Relaxed crystal structures

Pt2Sc2O7 (Fd-3m), relaxed in B3LYP:
{"group": "Fd-3m", "origin": 2, "cell": {"a": 9.928}, "sites": [["Pt", "16c", 0, 0, 0], ["Sc", "16d", 0.5, 0.5, 0.5], ["O", "8b", 0.375, 0.375, 0.375], ["O", "48f", 0.3475, 0.125, 0.125]]}

Sc2O3 (R-3), relaxed in r2SCAN:
{"group": "R-3", "cell": {"a": 8.894, "c": 10.461}, "sites": [["Sc", "18f", 0.0407, 0.2663, 0.2081], ["Sc", "3a", 0, 0, 0], ["Sc", "3b", 0, 0, 0.5], ["O", "18f", 0.0272, 0.1889, 0.8721], ["O", "18f", 0.0237, 0.2152, 0.3999]]}
